Relaxed surfaces of Hf5Ta2N10 (C2/m)

Miller indices refer to the conventional cell with roughly a = 16.5 Å, b = 3.1 Å, c = 9.4 Å, beta = 94.2°. A slab's termination, or an adsorbate's site, needn't be the most stable one. Unless it was free, the lattice is the bulk crystal's, which may come from another functional.

A (100) slab (20 Hf, 40 N and 8 Ta atoms), relaxed in r2SCAN:
68
Lattice="6.376 0 0 0 9.361 0 0 0 31.5889" pbc="T T F"
Hf 4.782 4.718 7.83
N 4.782 2.877 8.281
N 1.594 2.538 8.494
N 3.322 5.111 9.129
N 6.241 5.111 9.129
Hf 0.062 2.844 9.597
Hf 3.126 2.844 9.597
N 1.594 7.804 9.93
N 4.782 7.818 9.984
Hf 1.594 5.721 10.247
Hf 4.782 5.788 10.612
N 3.225 1.07 10.77
N 6.339 1.07 10.77
Ta 0.01 8.481 10.941
Ta 3.178 8.481 10.941
N 1.594 3.654 11.304
N 4.782 3.694 11.479
N 0.041 6.3 11.904
N 3.147 6.3 11.904
Ta 1.594 1.482 12.293
Ta 4.782 1.476 12.323
N 1.594 8.887 12.451
N 4.782 8.89 12.489
Hf 0.003 4.194 12.862
Hf 3.185 4.194 12.862
N 0.02 2.138 13.28
N 3.168 2.138 13.28
Hf 1.594 7.101 13.631
Hf 4.782 7.128 13.685
N 1.594 4.863 14.235
N 4.782 4.869 14.236
N 0.009 7.191 14.863
N 3.179 7.191 14.863
Hf 0.003 5.296 15.794
Hf 3.185 5.296 15.794
N 0.009 3.402 16.726
N 3.179 3.402 16.726
N 1.594 5.73 17.353
N 4.782 5.724 17.353
Hf 4.782 3.465 17.904
Hf 1.594 3.492 17.958
N 0.02 8.455 18.309
N 3.168 8.455 18.309
Hf 0.003 6.399 18.727
Hf 3.185 6.399 18.727
N 1.594 1.706 19.138
N 4.782 1.703 19.1
Ta 1.594 9.111 19.296
Ta 4.782 9.117 19.266
N 0.041 4.293 19.685
N 3.147 4.293 19.685
N 4.782 6.899 20.11
N 1.594 6.939 20.285
Ta 0.01 2.112 20.648
Ta 3.178 2.112 20.648
N 3.225 0.162 20.819
N 6.339 0.162 20.819
Hf 4.782 4.805 20.977
Hf 1.594 4.872 21.342
N 4.782 2.775 21.605
N 1.594 2.789 21.659
Hf 0.062 7.749 21.992
Hf 3.126 7.749 21.992
N 3.322 5.482 22.459
N 6.241 5.482 22.459
N 1.594 8.055 23.095
N 4.782 7.716 23.307
Hf 4.782 5.875 23.758

A (100) slab (10 Hf, 20 N and 4 Ta atoms), relaxed in r2SCAN with the first 14 atoms held:
34
Lattice="3.188 0 0 0 9.361 0 0 0 30.6563" pbc="T T F"
N 0 6.296 11.888
Ta 1.594 1.482 12.338
N 1.594 8.894 12.493
Hf 0 4.199 12.86
N 0 2.15 13.306
Hf 1.594 7.113 13.659
N 1.594 4.872 14.236
N 0 7.192 14.862
Hf 0 5.296 15.794
N 0 3.401 16.727
N 1.594 5.721 17.353
Hf 1.594 3.48 17.93
N 0 8.443 18.283
Hf 0 6.394 18.729
Hf 1.594 4.512 7.602
N 1.594 2.759 8.403
N 0 5.105 9.021
Hf 0 2.835 9.727
N 1.594 7.818 9.966
Hf 1.594 5.765 10.398
N 0 1.055 10.776
Ta 0 8.444 10.982
N 1.594 3.622 11.305
N 1.594 1.689 19.058
Ta 1.594 9.096 19.286
N 0 4.248 19.59
N 1.594 6.93 20.096
Ta 0 2.147 20.599
N 0 0.159 20.77
Hf 1.594 4.908 21.239
N 1.594 2.787 21.575
Hf 0 7.747 22.076
N 0 5.648 22.239
N 1.594 8.236 23.102

A (001) slab (10 Hf, 20 N and 4 Ta atoms), relaxed in r2SCAN:
34
Lattice="3.188 0 0 -1.594 8.3173 0 0 0 32.0001" pbc="T T F"
N 1.594 5.533 7.618
Ta 0 4.317 8.045
N 1.594 3.006 8.394
Hf 1.594 6.729 9.332
N 0 7.92 9.425
N 0 4.759 9.998
Hf 1.594 3.097 10.384
N 0 1.816 11.082
Hf 1.594 0.192 11.458
N 1.594 6.972 11.639
Hf 0 5.481 12.165
N 1.594 4.066 12.61
Hf 0 2.276 13.333
N 1.594 1.069 13.371
N 0 5.891 14.227
Ta 1.594 4.907 14.867
N 0 3.347 15.184
N 1.594 4.97 16.816
Ta 0 3.41 17.133
N 1.594 2.426 17.773
N 0 7.248 18.63
Hf 1.594 6.042 18.667
N 0 4.252 19.39
Hf 1.594 2.836 19.836
N 0 1.345 20.361
Hf 0 8.125 20.542
N 1.594 6.501 20.919
Hf 0 5.22 21.616
N 1.594 3.558 22.002
N 1.594 0.398 22.575
Hf 0 1.589 22.668
N 0 5.311 23.606
Ta 1.594 4.001 23.955
N 0 2.784 24.382
